Relaxed structures: F-43m ZnTe(110) on R-3m RbTmO2(0001)

4 cells of ZnTe(110) on 10 of RbTmO2(0001), with [001] along [1-100]; the film is strained by −1.1% and −3.1% in the plane and +1.9% along its normal. The learned potential PET-MAD placed the film on the substrate, for up to three pairs of terminations. DFT then relaxed up to 6 Å on each side of the interface, with the rest of the substrate held and the rest of the film rigid, and the same atoms of each slab alone.

The interface (60 O, 30 Rb, 36 Te, 30 Tm and 36 Zn atoms), relaxed in r2SCAN+rVV10:
192
Lattice="-5.1049 -2.9473 0 8.5082 -14.7366 0 0 0 53.76" pbc="T T F"
Rb 4.979 -14.812 7.285
Rb 3.277 -11.864 7.285
Rb 1.575 -8.917 7.285
Rb -0.126 -5.969 7.285
Rb -1.828 -3.022 7.285
O 6.743 -15.753 9.134
O 5.041 -12.806 9.134
O 3.34 -9.858 9.134
O 1.638 -6.911 9.134
O -0.064 -3.964 9.134
O 3.443 -15.692 9.239
O 1.742 -12.745 9.239
O 0.04 -9.797 9.239
O -1.662 -6.85 9.239
O -3.363 -3.903 9.239
Tm 6.811 -13.749 10.245
Tm 5.11 -10.801 10.245
Tm 3.408 -7.854 10.245
Tm 1.707 -4.907 10.245
Tm 0.005 -1.959 10.245
Tm 5.092 -16.707 10.393
Tm 3.39 -13.759 10.393
Tm 1.688 -10.812 10.393
Tm -0.013 -7.865 10.393
Tm -1.715 -4.917 10.393
O 8.47 -14.755 11.484
O 5.127 -14.72 11.537
O 3.425 -11.773 11.537
O 6.769 -11.808 11.484
O 5.067 -8.861 11.484
O 1.724 -8.825 11.537
O 0.022 -5.878 11.537
O 3.365 -5.914 11.484
O 1.664 -2.966 11.484
O -1.68 -2.93 11.537
Rb 3.403 -15.719 13.589
Rb 1.702 -12.772 13.589
Rb 5.105 -12.772 13.589
Rb 0 -9.824 13.589
Rb 3.403 -9.824 13.589
Rb -1.702 -6.877 13.589
Rb 1.702 -6.877 13.589
Rb -3.403 -3.93 13.589
Rb 0 -3.93 13.589
Rb -1.702 -0.982 13.589
O 3.403 -13.754 15.696
O 6.806 -13.754 15.696
O 1.702 -10.807 15.696
O 5.105 -10.807 15.696
O 0 -7.859 15.696
O 3.403 -7.86 15.696
O -1.702 -4.912 15.696
O 1.702 -4.912 15.696
O -3.403 -1.965 15.696
O 0 -1.965 15.696
Tm 5.105 -14.737 16.819
Tm 3.403 -11.789 16.819
Tm 6.807 -11.789 16.819
Tm 1.702 -8.842 16.819
Tm 5.105 -8.842 16.819
Tm 0 -5.895 16.819
Tm 3.403 -5.895 16.819
Tm -1.702 -2.947 16.819
Tm 1.702 -2.947 16.819
Tm 0 0 16.819
O 3.403 -15.719 17.942
O 1.702 -12.772 17.942
O 5.105 -12.772 17.942
O 0 -9.824 17.942
O 3.403 -9.824 17.942
O -1.702 -6.877 17.942
O 1.702 -6.877 17.942
O -3.403 -3.93 17.942
O 0 -3.93 17.942
O -1.702 -0.982 17.942
Rb 3.403 -13.754 20.049
Rb 6.806 -13.754 20.049
Rb 1.702 -10.807 20.049
Rb 5.105 -10.807 20.049
Rb 0 -7.859 20.049
Rb 3.403 -7.86 20.049
Rb -1.702 -4.912 20.049
Rb 1.702 -4.912 20.049
Rb -3.403 -1.965 20.049
Rb 0 -1.965 20.049
O 5.081 -14.745 22.12
O 3.382 -11.801 22.128
O 1.682 -8.859 22.121
O -0.022 -5.911 22.11
O -1.726 -2.959 22.109
O 3.432 -17.661 22.164
O 1.736 -14.713 22.179
O 0.038 -11.772 22.179
O -1.667 -8.829 22.165
O -3.374 -5.878 22.156
Tm 5.119 -12.764 23.218
Tm 3.418 -9.817 23.218
Tm 1.714 -6.871 23.205
Tm 0.01 -3.924 23.198
Tm -1.69 -0.976 23.204
Tm -1.716 -6.887 23.335
Tm -3.419 -3.938 23.334
Tm 3.393 -15.723 23.35
Tm 1.696 -12.775 23.363
Tm -0.008 -9.832 23.352
O 6.768 -13.781 24.32
O 5.067 -10.829 24.33
O 3.361 -7.88 24.321
O 1.656 -4.936 24.308
O -0.043 -1.992 24.307
O 3.472 -13.719 24.432
O 1.767 -10.765 24.433
O 0.057 -7.821 24.41
O -1.648 -4.881 24.397
O -3.342 -1.935 24.408
Rb 5.253 -14.685 26.248
Rb 0.089 -5.826 26.22
Rb -1.598 -2.905 26.219
Rb 3.567 -11.697 26.27
Rb 1.825 -8.739 26.25
Te 1.969 -15.092 28.431
Te -0.143 -11.434 28.43
Te -2.275 -7.752 28.48
Te -4.414 -4.046 28.481
Zn 3.984 -16.38 29.366
Zn 1.877 -12.707 29.362
Zn -0.248 -9.046 29.366
Zn -2.381 -5.343 29.357
Zn 6.029 -12.76 30.771
Zn 3.908 -9.086 30.77
Zn 1.763 -5.413 30.803
Zn -0.37 -1.717 30.804
Te 5.739 -15.376 30.942
Te 3.621 -11.7 30.944
Te 1.498 -8.029 30.943
Te -0.637 -4.335 30.944
Zn 4.478 -16.11 33.129
Te 2.104 -15.029 33.056
Zn 2.355 -12.432 33.13
Te -0.02 -11.35 33.056
Zn 0.23 -8.754 33.13
Te -2.143 -7.664 33.065
Zn -1.902 -5.065 33.13
Te -4.273 -3.974 33.065
Te 5.75 -15.384 35.287
Zn 5.99 -12.789 35.286
Te 3.622 -11.7 35.287
Zn 3.863 -9.105 35.286
Te 1.495 -8.016 35.287
Zn 1.736 -5.42 35.286
Te -0.632 -4.331 35.287
Zn -0.391 -1.736 35.286
Zn 4.501 -16.105 37.478
Te 2.134 -15.015 37.479
Zn 2.374 -12.42 37.478
Te 0.006 -11.331 37.479
Zn 0.247 -8.736 37.478
Te -2.12 -7.647 37.479
Zn -1.88 -5.052 37.478
Te -4.248 -3.963 37.479
Te 5.75 -15.384 39.671
Zn 5.99 -12.789 39.671
Te 3.622 -11.7 39.671
Zn 3.863 -9.105 39.671
Te 1.495 -8.016 39.671
Zn 1.736 -5.42 39.671
Te -0.632 -4.331 39.671
Zn -0.391 -1.736 39.671
Zn 4.492 -16.119 41.826
Zn 2.365 -12.434 41.826
Zn 0.238 -8.75 41.826
Zn -1.889 -5.066 41.826
Te 2.118 -15.032 41.883
Te -0.009 -11.348 41.883
Te -2.136 -7.664 41.883
Te -4.263 -3.98 41.883
Te 5.757 -15.391 44.004
Te 3.63 -11.707 44.004
Te 1.503 -8.022 44.004
Te -0.624 -4.338 44.004
Zn 6.014 -12.786 44.142
Zn 3.887 -9.102 44.142
Zn 1.76 -5.418 44.142
Zn -0.367 -1.734 44.142
Zn 4.097 -16.353 45.711
Zn 1.97 -12.669 45.711
Zn -0.157 -8.985 45.711
Zn -2.284 -5.301 45.711
Te 1.977 -15.121 46.458
Te -0.15 -11.437 46.458
Te -2.277 -7.753 46.458
Te -4.404 -4.069 46.458

The strained slab of F-43m ZnTe(110) alone (36 Te and 36 Zn atoms), relaxed in r2SCAN+rVV10:
72
Lattice="-5.1049 -2.9473 0 8.5082 -14.7366 0 0 0 32" pbc="T T F"
Te 1.965 -15.113 7.018
Te -0.162 -11.43 7.018
Te -2.288 -7.745 7.018
Te -4.416 -4.061 7.018
Zn 4.079 -16.349 7.771
Zn 1.952 -12.665 7.771
Zn -0.175 -8.981 7.771
Zn -2.302 -5.296 7.771
Zn 6.003 -12.78 9.336
Zn 3.875 -9.097 9.336
Zn 1.749 -5.412 9.336
Zn -0.379 -1.728 9.335
Te 5.743 -15.387 9.476
Te 3.616 -11.703 9.476
Te 1.489 -8.018 9.476
Te -0.638 -4.335 9.475
Te 2.106 -15.031 11.598
Te -0.022 -11.347 11.597
Te -2.148 -7.663 11.597
Te -4.276 -3.978 11.597
Zn 4.479 -16.116 11.654
Zn 2.352 -12.432 11.654
Zn 0.225 -8.748 11.654
Zn -1.902 -5.064 11.654
Te 5.743 -15.388 13.811
Zn 5.983 -12.793 13.81
Te 3.616 -11.704 13.811
Zn 3.856 -9.109 13.81
Te 1.489 -8.02 13.811
Zn 1.729 -5.425 13.81
Te -0.638 -4.335 13.811
Zn -0.398 -1.74 13.81
Zn 4.494 -16.108 16.003
Te 2.127 -15.019 16.003
Zn 2.367 -12.424 16.003
Te 0 -11.335 16.003
Zn 0.24 -8.74 16.003
Te -2.127 -7.651 16.003
Zn -1.887 -5.056 16.003
Te -4.254 -3.967 16.003
Te 5.743 -15.388 18.195
Zn 5.983 -12.793 18.195
Te 3.616 -11.704 18.195
Zn 3.856 -9.109 18.195
Te 1.489 -8.02 18.195
Zn 1.729 -5.425 18.195
Te -0.638 -4.335 18.195
Zn -0.398 -1.74 18.195
Zn 4.485 -16.122 20.35
Te 2.111 -15.036 20.407
Zn 2.358 -12.438 20.35
Te -0.016 -11.352 20.407
Zn 0.231 -8.754 20.35
Te -2.143 -7.668 20.407
Zn -1.896 -5.07 20.35
Te -4.27 -3.984 20.407
Te 5.751 -15.395 22.528
Te 3.623 -11.711 22.528
Te 1.496 -8.026 22.528
Te -0.631 -4.342 22.528
Zn 6.007 -12.79 22.666
Zn 3.88 -9.106 22.666
Zn 1.753 -5.422 22.666
Zn -0.374 -1.738 22.666
Zn 4.09 -16.357 24.235
Zn 1.963 -12.673 24.235
Zn -0.164 -8.989 24.235
Zn -2.291 -5.305 24.235
Te 1.97 -15.125 24.982
Te -0.157 -11.441 24.982
Te -2.284 -7.757 24.982
Te -4.411 -4.073 24.982
